Relaxed structures from a DFT study of a regular Ge-Ge bond near the interface of nitrided GeO2 on Ge(001)

They can include metastable forms and reference structures, such as a clean host or a free molecule. Learned potentials proposed many of the starting structures, and made any amorphous part.

A reaction's end (Ge125H6N8O57), relaxed in r2SCAN:
196
Lattice="11.3532 0 0 0 11.3532 0 0.4159 -0.037 28.0251" pbc="T T T"
O 5.465 0.025 0.08
O 5.739 5.445 0.308
O 11.354 6.771 0.315
H 7.779 3.773 0.474
Ge 10.38 3.958 0.585
Ge 4.529 10.025 0.799
Ge 1.235 0.944 0.906
Ge 7.019 6.602 0.854
Ge 4.439 4.434 1.021
Ge 10.698 10.625 0.993
Ge 7.359 1.613 1.107
O 8.296 3.224 1.095
Ge 1.55 7.269 1.096
Ge 8.899 5.548 2.088
Ge 5.906 8.458 2.127
Ge 8.817 0.083 2.325
Ge 0.205 2.711 2.273
Ge 2.991 11.268 2.276
Ge 5.703 2.828 2.399
Ge 2.918 5.715 2.39
Ge 0.232 8.813 2.387
Ge 7.326 4.302 3.646
Ge 10.124 7.163 3.561
Ge 7.329 9.902 3.582
Ge 4.337 1.365 3.739
Ge 1.559 4.187 3.706
Ge 4.431 7.165 3.683
Ge 10.117 1.487 3.82
Ge 1.667 10.005 3.889
Ge 0.15 5.699 5.037
Ge 5.875 11.31 5.044
Ge 5.882 5.716 5.063
Ge 8.705 8.508 5.066
Ge 0.189 0.066 5.207
Ge 2.971 2.817 5.163
Ge 8.663 2.9 5.156
Ge 3.065 8.519 5.196
Ge 7.273 1.395 6.499
Ge 4.453 4.269 6.486
Ge 10.107 4.315 6.532
Ge 1.601 7.051 6.51
Ge 7.27 7.129 6.515
Ge 10.123 9.925 6.525
Ge 1.578 1.45 6.634
Ge 4.488 9.945 6.56
Ge 8.698 -0.004 7.936
Ge 5.849 2.825 7.9
Ge 3.028 5.655 7.942
Ge 8.689 5.719 7.93
Ge 0.193 8.488 7.916
Ge 3.034 -0.005 7.956
Ge 0.149 2.888 7.988
Ge 5.873 8.518 7.979
Ge 4.44 1.42 9.346
Ge 7.264 4.269 9.301
Ge 1.625 9.887 9.347
Ge 10.091 1.432 9.39
Ge 1.607 4.26 9.389
Ge 4.433 7.082 9.387
Ge 10.122 7.109 9.353
Ge 7.3 9.941 9.372
Ge 5.858 0.006 10.75
Ge 0.195 11.305 10.736
Ge 3.022 2.806 10.774
Ge 8.645 2.895 10.764
Ge 5.868 5.643 10.773
Ge 0.187 5.702 10.769
Ge 3.019 8.494 10.83
Ge 8.711 8.512 10.774
Ge 1.627 1.333 12.161
Ge 7.2 1.481 12.159
Ge 4.447 4.21 12.188
Ge 10.08 4.327 12.169
Ge 7.3 7.077 12.181
Ge 4.497 9.93 12.205
Ge 10.142 9.903 12.186
Ge 1.581 7.063 12.252
Ge 8.679 0.063 13.44
Ge 11.479 2.785 13.42
Ge 3.038 5.589 13.599
Ge 5.912 8.479 13.615
Ge 3.091 11.325 13.644
Ge 5.776 2.797 13.704
Ge 8.705 5.751 13.687
Ge 11.489 8.458 13.687
Ge 10.055 1.452 14.871
Ge 1.534 4.082 14.858
Ge 7.363 10.019 14.903
Ge 7.293 4.225 14.998
Ge 4.466 7.034 14.993
Ge 1.657 9.878 14.994
Ge 4.396 1.355 15.25
Ge 10.009 7.192 15.287
Ge 11.574 0.076 16.152
Ge 0.353 5.68 16.237
Ge 8.732 2.853 16.361
Ge 6.016 5.763 16.392
Ge 2.772 8.121 16.351
Ge 2.533 2.525 16.508
Ge 9.068 9.248 16.487
Ge 5.987 11.253 16.502
O 1.709 6.743 16.571
O 7.207 7.021 16.864
N 1.231 1.312 17.199
H 9.659 3.701 17.222
N 10.465 10.3 17.176
O 4.959 10.167 17.476
Ge 7.248 1.564 17.788
O 11.536 4.753 17.773
N 2.965 3.59 18.009
O 5.408 5.221 17.971
O 5.706 2.428 18.083
O 3.189 8.207 18.062
N 8.086 9.363 18.08
Ge 7.325 7.753 18.47
Ge 4.702 3.751 18.605
Ge 4.56 9.007 18.731
Ge 1.562 0.62 18.843
Ge 1.551 4.42 18.84
O 11.228 7.852 18.831
Ge 11.112 9.596 18.765
O 1.392 10.223 18.792
O 5.745 7.816 19.176
O 3.215 0.937 19.297
N 8.196 1.085 19.341
O 8.412 6.782 19.391
Ge 8.433 10.575 19.471
O 1.895 5.953 19.596
O 8.592 3.974 19.806
Ge 0.497 6.857 20.142
O 10.036 10.139 20.052
O 0.441 0.905 20.15
O 0.915 3.564 20.215
O 4.148 9.686 20.277
O 4.804 3.766 20.357
Ge 8.87 5.563 20.52
O 7.183 9.973 20.524
Ge 3.918 0 20.605
Ge 8.469 2.407 20.646
O 10.567 5.869 20.839
O 5.418 0.844 20.855
Ge 11.638 2.289 21.188
Ge 5.405 2.508 21.427
O 1.189 7.864 21.378
O 9.938 2.334 21.621
O 7.114 2.682 21.771
O 2.905 0.081 22.013
O 7.931 5.669 21.999
Ge 7.187 9.921 22.264
O 8.139 8.473 22.614
O 1.247 2.253 22.666
O 4.23 2.56 22.749
H 5.792 9.961 22.828
O 8.195 11.276 22.797
Ge 2.813 1.529 22.997
Ge 7.396 6.963 23.04
O 5.666 7.276 22.982
Ge 1.483 7.501 23.049
O 1.543 5.74 23.355
O 3.03 8.162 23.54
O 11.497 8.4 23.757
Ge 4.442 7.362 24.221
Ge 8.44 0.09 24.522
O 2.991 0.917 24.619
O 4.1 5.702 24.665
O 7.714 6.573 24.685
Ge 2.431 5.199 24.805
O 9.152 1.654 24.858
Ge 11.009 9.502 25.018
O 9.338 10.017 25.026
O 0.461 11.063 25.123
O 6.789 11.283 25.191
O 2.548 3.51 25.258
O 4.898 8.269 25.654
Ge 2.024 0.065 25.812
O 10.301 5.84 25.904
Ge 8.551 5.898 26.031
O 1.719 6.265 25.988
H 7.07 4.047 26.129
O 5.036 2.007 26.168
O 2.577 9.807 26.188
N 8.069 4.173 26.26
Ge 8.948 2.572 26.361
O 11.216 8.525 26.447
Ge 6.274 0.837 26.604
Ge 3.404 2.608 26.559
Ge 11.553 6.823 26.611
Ge 3.881 8.902 26.955
N 2.268 1.267 27.169
O 10.463 2.807 27.176
N 7.779 1.524 27.294
O 8.133 7.027 27.311
H 10.567 10.227 27.654
O 3.708 3.809 27.803
O 3.147 7.575 27.848
H 0.638 4.56 27.888

A reaction's end (Ge125H6N8O57), relaxed in r2SCAN:
196
Lattice="11.3532 0 0 0 11.3532 0 0.4159 -0.037 28.0251" pbc="T T T"
O 5.508 0.079 0.143
O 5.671 5.466 0.219
O 0.091 6.286 0.195
Ge 6.977 6.539 0.807
Ge 4.542 10.062 0.767
Ge 1.2 0.906 0.883
Ge 9.523 3.642 1.047
Ge 4.477 4.4 1.017
Ge 1.496 7.069 1.043
Ge 10.7 10.509 1.077
Ge 7.722 1.943 1.171
Ge 5.908 8.46 2.061
Ge 0.152 2.74 2.168
Ge 8.803 0.072 2.323
Ge 8.619 5.533 2.316
Ge 2.976 11.257 2.26
Ge 5.823 2.837 2.374
Ge 2.947 5.661 2.396
Ge 0.205 8.635 2.364
Ge 10.075 7.078 3.616
Ge 7.326 9.874 3.56
Ge 4.395 1.347 3.672
Ge 1.535 4.151 3.669
Ge 4.441 7.158 3.656
Ge 10.149 1.456 3.805
Ge 7.199 4.26 3.842
Ge 1.651 9.912 3.831
Ge 5.875 11.275 5.03
Ge 2.976 2.771 5.105
Ge 0.138 5.632 5.053
Ge 8.68 8.484 5.074
Ge 0.198 0.004 5.178
Ge 8.678 2.841 5.185
Ge 5.801 5.733 5.154
Ge 3.066 8.492 5.18
Ge 7.26 1.353 6.508
Ge 4.386 4.239 6.508
Ge 1.592 7.024 6.499
Ge 7.259 7.121 6.549
Ge 10.107 9.902 6.519
Ge 1.592 1.403 6.597
Ge 10.099 4.271 6.559
Ge 4.48 9.922 6.553
Ge 5.83 2.803 7.893
Ge 8.682 5.695 7.945
Ge 0.182 8.466 7.908
Ge 8.687 11.32 7.946
Ge 0.16 2.839 7.978
Ge 2.989 5.632 7.964
Ge 5.857 8.509 7.996
Ge 3.032 11.323 7.954
Ge 4.429 1.401 9.35
Ge 7.244 4.249 9.303
Ge 1.614 9.867 9.343
Ge 10.086 1.406 9.39
Ge 1.582 4.231 9.402
Ge 4.415 7.064 9.392
Ge 10.117 7.092 9.359
Ge 7.285 9.924 9.388
Ge 0.187 11.283 10.739
Ge 5.848 -0.004 10.761
Ge 3.013 2.791 10.782
Ge 8.636 2.877 10.761
Ge 5.854 5.629 10.778
Ge 0.174 5.683 10.781
Ge 3.006 8.48 10.836
Ge 8.7 8.495 10.779
Ge 1.614 1.32 12.165
Ge 7.191 1.471 12.166
Ge 4.433 4.202 12.196
Ge 10.06 4.317 12.175
Ge 7.287 7.067 12.187
Ge 4.481 9.922 12.212
Ge 10.13 9.887 12.191
Ge 1.574 7.048 12.264
Ge 8.671 0.053 13.444
Ge 11.467 2.778 13.421
Ge 3.038 5.586 13.62
Ge 5.902 8.478 13.621
Ge 5.767 2.796 13.709
Ge 8.694 5.748 13.696
Ge 11.474 8.445 13.693
Ge 3.077 11.319 13.652
Ge 10.043 1.447 14.872
Ge 1.516 4.082 14.862
Ge 7.351 10.02 14.914
Ge 7.279 4.23 15.005
Ge 4.47 7.041 15.019
Ge 1.636 9.873 14.996
Ge 4.378 1.362 15.251
Ge 9.993 7.193 15.303
Ge 11.557 0.074 16.159
Ge 0.334 5.673 16.252
Ge 8.722 2.854 16.357
Ge 6.033 5.776 16.419
Ge 2.749 8.121 16.353
Ge 2.515 2.534 16.511
Ge 9.048 9.252 16.512
Ge 5.97 11.267 16.499
O 1.697 6.733 16.575
O 7.272 6.971 16.942
N 1.212 1.317 17.195
H 9.649 3.695 17.225
N 10.445 10.31 17.195
O 4.929 10.183 17.46
Ge 7.229 1.583 17.786
O 11.524 4.746 17.793
N 2.952 3.612 18.002
O 5.393 5.236 17.982
O 5.685 2.442 18.074
O 3.14 8.245 18.066
N 8.063 9.38 18.106
Ge 7.311 7.77 18.521
Ge 4.685 3.765 18.603
Ge 4.525 9.033 18.721
Ge 11.084 9.619 18.795
O 1.359 10.251 18.836
Ge 1.525 0.649 18.851
Ge 1.552 4.446 18.855
O 11.192 7.874 18.863
O 5.702 7.834 19.153
O 3.183 0.967 19.288
N 8.181 1.129 19.343
Ge 8.408 10.614 19.485
O 1.886 5.994 19.585
O 8.335 6.891 19.592
O 8.512 4.038 19.833
O 0.373 0.973 20.12
O 10.005 10.176 20.074
Ge 0.484 6.873 20.16
O 1.015 3.587 20.273
O 4.133 9.715 20.269
O 4.794 3.797 20.353
O 7.138 10.079 20.547
Ge 3.891 0.027 20.59
Ge 8.43 2.455 20.649
Ge 8.857 5.592 20.598
O 10.577 5.83 20.814
O 5.382 0.878 20.86
Ge 11.614 2.336 21.192
Ge 5.369 2.539 21.433
O 1.142 7.874 21.417
O 9.911 2.421 21.611
O 7.08 2.702 21.793
O 2.853 0.104 21.979
O 8.037 5.675 22.157
Ge 7.194 9.969 22.285
O 8.17 8.523 22.517
O 1.188 2.238 22.693
O 4.172 2.597 22.735
H 5.813 9.988 22.888
O 8.208 11.291 22.882
Ge 2.775 1.54 22.98
O 5.713 7.294 22.976
Ge 7.452 7.048 23.078
Ge 1.495 7.483 23.074
O 1.556 5.707 23.305
O 3.07 8.121 23.505
O 11.556 8.438 23.812
Ge 4.47 7.31 24.198
H 7.678 4.114 24.547
O 4.143 5.622 24.545
Ge 8.479 0.119 24.598
O 3 0.901 24.581
Ge 2.468 5.168 24.746
O 7.796 6.934 24.762
O 9.164 1.709 24.858
Ge 11.057 9.451 25.132
O 9.407 10.063 25.157
O 0.496 11.039 25.249
O 2.528 3.5 25.294
O 6.896 -0.009 25.388
N 8.048 4.22 25.484
O 10.371 5.993 25.569
O 4.917 8.135 25.685
Ge 2.128 0.017 25.806
Ge 8.632 5.875 25.863
O 1.814 6.335 25.867
O 2.677 9.753 26.084
O 5.007 1.972 26.157
H 10.967 0.881 26.312
Ge 8.863 2.803 26.258
Ge 11.603 6.71 26.547
Ge 3.411 2.599 26.582
O 11.337 8.456 26.55
Ge 6.332 0.977 26.741
Ge 3.913 8.843 26.952
O 10.48 1.193 27.101
H 9.845 0.479 27.242
N 2.285 1.226 27.161
O 9.93 3.822 27.284
N 7.755 1.878 27.379
O 8.388 6.72 27.383
H 10.536 10.001 27.783
O 3.68 3.75 27.873
O 3.107 7.593 27.888

A reaction's end (Ge125H6N8O57), relaxed in r2SCAN:
196
Lattice="11.3532 0 0 0 11.3532 0 0.4159 -0.037 28.0251" pbc="T T T"
O 5.47 0.155 0.172
O 5.681 5.456 0.217
O 0.074 6.187 0.232
Ge 10.406 11.19 0.526
Ge 6.984 6.546 0.774
Ge 4.52 10.093 0.764
Ge 1.26 0.967 0.851
Ge 4.404 4.487 1
Ge 9.86 4.034 1.086
Ge 1.356 7.197 1.119
Ge 7.382 1.763 1.243
H 8.637 2.854 1.495
Ge 5.903 8.475 2.023
Ge 0.273 2.777 2.22
Ge 11.258 8.845 2.188
Ge 8.779 0.092 2.31
Ge 2.926 11.212 2.281
Ge 5.668 2.927 2.441
Ge 8.588 5.657 2.404
Ge 2.886 5.76 2.381
Ge 7.347 9.836 3.545
Ge 10.153 7.141 3.639
Ge 4.455 7.167 3.645
Ge 4.338 1.325 3.698
Ge 1.601 4.199 3.729
Ge 10.171 1.468 3.772
Ge 7.208 4.249 3.846
Ge 1.538 9.816 3.75
Ge 5.882 11.266 5.007
Ge 0.141 5.635 5.078
Ge 3.043 8.502 5.139
Ge 8.703 8.476 5.092
Ge 0.211 11.34 5.143
Ge 2.981 2.763 5.155
Ge 8.693 2.827 5.178
Ge 5.811 5.736 5.151
Ge 7.26 1.347 6.498
Ge 4.4 4.245 6.521
Ge 1.601 7.034 6.501
Ge 4.464 9.918 6.527
Ge 10.105 9.925 6.52
Ge 1.566 1.393 6.601
Ge 10.101 4.266 6.565
Ge 7.256 7.127 6.553
Ge 5.84 2.804 7.896
Ge 8.679 5.693 7.944
Ge 0.184 8.478 7.902
Ge 3.028 11.322 7.945
Ge 0.147 2.829 7.99
Ge 2.989 5.638 7.969
Ge 5.84 8.51 7.988
Ge 8.682 11.325 7.953
Ge 4.428 1.398 9.342
Ge 7.25 4.246 9.31
Ge 1.617 9.867 9.345
Ge 10.079 1.403 9.405
Ge 1.581 4.226 9.399
Ge 4.415 7.063 9.398
Ge 10.12 7.093 9.351
Ge 7.277 9.919 9.383
Ge 0.186 11.278 10.743
Ge 5.844 -0.007 10.758
Ge 3.014 2.787 10.778
Ge 8.635 2.876 10.773
Ge 5.855 5.626 10.781
Ge 0.174 5.682 10.777
Ge 3.004 8.478 10.84
Ge 8.698 8.49 10.774
Ge 1.614 1.317 12.164
Ge 7.186 1.466 12.17
Ge 4.433 4.197 12.197
Ge 10.062 4.317 12.179
Ge 7.289 7.062 12.189
Ge 4.48 9.919 12.213
Ge 10.128 9.88 12.19
Ge 1.571 7.045 12.265
Ge 8.668 0.045 13.443
Ge 11.468 2.775 13.421
Ge 3.035 5.582 13.618
Ge 5.903 8.474 13.621
Ge 5.766 2.792 13.713
Ge 8.694 5.744 13.702
Ge 11.47 8.44 13.696
Ge 3.075 11.316 13.653
Ge 10.041 1.44 14.869
Ge 1.513 4.08 14.862
Ge 7.351 10.016 14.918
Ge 7.28 4.223 15.011
Ge 4.47 7.035 15.015
Ge 1.636 9.867 14.996
Ge 4.375 1.358 15.254
Ge 9.988 7.193 15.31
Ge 11.555 0.068 16.157
Ge 0.331 5.672 16.252
Ge 8.72 2.841 16.361
Ge 6.03 5.772 16.42
Ge 2.751 8.115 16.352
Ge 2.514 2.534 16.51
Ge 9.044 9.253 16.524
Ge 5.964 11.258 16.5
O 1.697 6.728 16.568
O 7.26 6.977 16.939
N 1.211 1.315 17.188
H 9.653 3.679 17.227
N 10.448 10.305 17.198
O 4.931 10.153 17.447
Ge 7.227 1.565 17.79
O 11.524 4.748 17.794
N 2.951 3.608 18.005
O 5.388 5.235 17.983
O 5.69 2.443 18.066
O 3.146 8.223 18.066
N 8.062 9.376 18.124
Ge 7.313 7.761 18.526
Ge 4.686 3.76 18.604
Ge 4.528 9.015 18.72
Ge 1.534 0.644 18.84
Ge 11.094 9.614 18.796
O 1.371 10.246 18.825
Ge 1.551 4.447 18.855
O 11.203 7.87 18.873
O 5.709 7.826 19.17
O 3.198 0.955 19.262
N 8.173 1.108 19.35
Ge 8.415 10.598 19.511
O 1.888 5.99 19.597
O 8.35 6.87 19.573
O 8.522 4.02 19.824
O 0.381 0.967 20.108
O 10.023 10.171 20.079
Ge 0.487 6.87 20.175
O 0.999 3.586 20.266
O 4.139 9.708 20.263
O 4.801 3.786 20.353
Ge 3.897 0.021 20.573
Ge 8.429 2.442 20.645
Ge 8.861 5.575 20.591
O 7.19 10.045 20.614
O 5.389 0.867 20.847
O 10.577 5.828 20.824
Ge 11.608 2.327 21.182
Ge 5.373 2.524 21.431
O 1.144 7.873 21.433
O 9.908 2.399 21.608
O 7.084 2.684 21.795
O 2.838 0.107 21.944
O 8.024 5.636 22.137
Ge 7.25 9.919 22.352
O 8.207 8.461 22.603
O 1.181 2.238 22.681
O 4.172 2.577 22.728
H 5.859 9.957 22.932
Ge 2.764 1.532 22.959
O 5.736 7.301 23.017
O 8.258 11.234 22.971
Ge 7.463 6.978 23.117
Ge 1.52 7.484 23.086
O 1.566 5.71 23.318
O 3.098 8.109 23.519
O 11.607 8.432 23.86
Ge 4.487 7.296 24.232
O 2.963 0.865 24.548
O 4.162 5.602 24.543
H 7.957 3.863 24.557
Ge 8.543 0.008 24.693
Ge 2.487 5.153 24.738
O 7.757 6.723 24.792
O 9.28 1.556 24.997
O 2.549 3.472 25.236
Ge 11.085 9.392 25.208
O 9.406 9.897 25.191
O 0.448 11.015 25.358
N 8.251 4.021 25.513
O 10.42 5.967 25.544
O 6.945 11.289 25.473
O 4.889 8.092 25.748
Ge 2.105 0.028 25.808
Ge 8.697 5.718 25.866
O 1.854 6.264 25.924
O 5.02 1.953 26.061
O 2.68 9.768 26.065
Ge 9.025 2.636 26.432
H 10.783 0.874 26.459
Ge 3.447 2.607 26.527
Ge 11.631 6.639 26.575
O 11.394 8.389 26.617
Ge 6.331 1.002 26.725
Ge 3.866 8.843 26.979
N 2.34 1.253 27.139
O 10.399 1.219 27.287
O 9.992 3.855 27.384
O 8.462 6.579 27.388
N 7.673 1.958 27.465
H 10.562 9.964 27.661
O 3.71 3.763 27.812
O 3.017 7.652 27.955

A reaction's end (Ge125H6N8O57), relaxed in r2SCAN:
196
Lattice="11.3532 0 0 0 11.3532 0 0.4159 -0.037 28.0251" pbc="T T T"
O 5.687 5.378 0.183
O 0.136 6.211 0.17
O 6.012 10.955 0.203
Ge 1.213 0.972 0.802
Ge 6.953 6.478 0.82
Ge 4.631 9.976 0.788
Ge 10.678 10.607 0.938
Ge 4.46 4.349 1
Ge 1.507 7.073 0.999
Ge 9.557 3.565 1.089
Ge 7.719 1.919 1.23
Ge 5.876 8.357 2.114
Ge 0.177 2.704 2.22
Ge 0.185 8.69 2.231
Ge 3.023 11.297 2.16
Ge 8.81 0.042 2.314
Ge 8.642 5.508 2.288
Ge 5.819 2.839 2.399
Ge 2.939 5.647 2.367
Ge 7.322 9.836 3.537
Ge 10.092 7.103 3.552
Ge 4.393 1.339 3.668
Ge 1.541 4.155 3.673
Ge 4.432 7.086 3.688
Ge 1.67 9.925 3.724
Ge 10.159 1.404 3.819
Ge 7.229 4.247 3.841
Ge 0.14 5.652 5.025
Ge 5.877 11.254 5.008
Ge 2.98 2.765 5.102
Ge 3.045 8.488 5.131
Ge 8.692 8.47 5.051
Ge 8.695 2.813 5.181
Ge 5.821 5.696 5.172
Ge 0.232 11.321 5.158
Ge 7.263 1.334 6.495
Ge 4.399 4.212 6.515
Ge 10.107 4.272 6.535
Ge 1.592 7.028 6.483
Ge 7.273 7.112 6.54
Ge 4.471 9.906 6.522
Ge 10.125 9.88 6.501
Ge 1.598 1.389 6.585
Ge 5.84 2.779 7.896
Ge 2.997 5.63 7.946
Ge 8.691 5.683 7.937
Ge 0.187 8.454 7.906
Ge 3.04 11.312 7.943
Ge 8.7 11.305 7.926
Ge 0.166 2.835 7.959
Ge 5.857 8.502 7.974
Ge 4.436 1.384 9.348
Ge 7.252 4.238 9.296
Ge 1.619 9.86 9.336
Ge 10.091 1.401 9.373
Ge 1.591 4.225 9.387
Ge 4.422 7.058 9.38
Ge 10.123 7.079 9.355
Ge 7.291 9.916 9.37
Ge 0.192 11.281 10.729
Ge 5.86 -0.014 10.757
Ge 3.021 2.785 10.771
Ge 8.645 2.869 10.755
Ge 5.861 5.623 10.769
Ge 0.184 5.674 10.775
Ge 3.013 8.474 10.828
Ge 8.703 8.488 10.768
Ge 1.62 1.316 12.157
Ge 7.2 1.466 12.164
Ge 4.439 4.198 12.188
Ge 10.069 4.31 12.169
Ge 7.294 7.062 12.181
Ge 4.488 9.915 12.207
Ge 10.132 9.884 12.181
Ge 1.58 7.044 12.258
Ge 8.676 0.047 13.446
Ge 11.476 2.774 13.417
Ge 3.043 5.581 13.615
Ge 5.909 8.472 13.616
Ge 3.084 11.317 13.646
Ge 5.775 2.797 13.704
Ge 8.705 5.747 13.69
Ge 11.478 8.446 13.687
Ge 10.051 1.445 14.871
Ge 1.521 4.079 14.861
Ge 7.351 10.016 14.918
Ge 7.288 4.233 15.002
Ge 4.474 7.039 15.012
Ge 1.641 9.874 14.993
Ge 4.384 1.363 15.245
Ge 9.999 7.198 15.305
Ge 11.565 0.077 16.164
Ge 0.343 5.675 16.249
Ge 2.755 8.122 16.349
Ge 8.732 2.857 16.353
Ge 6.04 5.784 16.414
Ge 2.524 2.534 16.513
Ge 9.047 9.26 16.523
Ge 5.972 11.272 16.501
O 1.712 6.728 16.573
O 7.262 6.996 16.943
N 1.223 1.318 17.204
H 9.662 3.699 17.218
N 10.449 10.317 17.198
O 4.92 10.22 17.487
Ge 7.241 1.585 17.783
O 11.537 4.749 17.792
N 2.968 3.619 17.999
O 5.408 5.246 17.98
O 5.694 2.445 18.066
O 3.143 8.255 18.064
N 8.057 9.397 18.121
Ge 7.3 7.787 18.525
Ge 4.702 3.773 18.597
Ge 4.513 9.056 18.733
O 11.19 7.874 18.838
Ge 11.091 9.621 18.792
O 1.365 10.258 18.845
Ge 1.52 0.658 18.868
Ge 1.566 4.449 18.852
O 5.698 7.866 19.171
O 3.163 0.992 19.344
N 8.189 1.133 19.346
Ge 8.419 10.62 19.504
O 1.887 5.999 19.587
O 8.321 6.906 19.598
O 8.491 4.042 19.822
O 0.356 0.976 20.131
Ge 0.472 6.873 20.138
O 10.019 10.169 20.078
O 1.039 3.576 20.265
O 4.832 3.812 20.345
O 4.111 9.728 20.284
Ge 3.881 0.037 20.631
Ge 8.437 2.462 20.645
Ge 8.846 5.594 20.584
O 7.19 10.103 20.622
O 10.569 5.819 20.786
O 5.383 0.883 20.867
Ge 11.623 2.345 21.199
Ge 5.379 2.545 21.427
O 1.1 7.887 21.401
O 9.918 2.461 21.612
O 7.092 2.695 21.802
O 2.881 0.115 22.048
O 8.031 5.676 22.148
Ge 7.283 10.006 22.359
O 8.198 8.515 22.587
O 1.195 2.254 22.699
O 4.17 2.638 22.714
Ge 2.785 1.575 23.015
O 5.694 7.307 22.956
Ge 1.462 7.446 23.044
H 5.907 10.055 22.973
O 8.343 11.294 22.959
Ge 7.43 7.041 23.07
O 1.551 5.667 23.22
O 3.028 8.114 23.472
O 11.504 8.277 23.862
Ge 4.437 7.341 24.168
H 7.926 4.032 24.513
O 4.095 5.636 24.496
O 3.056 0.983 24.639
Ge 8.616 0.037 24.69
Ge 2.402 5.131 24.69
O 7.706 6.81 24.759
H 4.88 4.265 25.003
O 9.413 1.548 25.103
Ge 11.115 9.394 25.144
O 0.549 10.962 25.067
O 2.501 3.489 25.246
O 9.438 9.914 25.172
O 6.989 -0.012 25.386
O 5.144 3.413 25.434
N 8.025 4.134 25.522
O 10.348 5.9 25.622
O 4.878 8.172 25.643
Ge 2.062 0.083 25.808
O 1.776 6.342 25.774
H 5.98 3.616 25.899
Ge 8.608 5.834 25.872
O 2.653 9.837 26.179
Ge 8.866 2.718 26.314
Ge 3.541 2.542 26.486
Ge 11.602 6.676 26.542
O 11.356 8.419 26.591
O 4.769 1.225 26.809
Ge 6.434 0.714 26.892
Ge 3.906 8.877 26.951
N 2.092 1.382 27.072
O 10.119 3.471 27.304
N 7.714 1.871 27.438
O 8.366 6.66 27.39
H 10.49 10.317 27.591
O 3.722 3.675 27.836
O 3.099 7.567 27.812
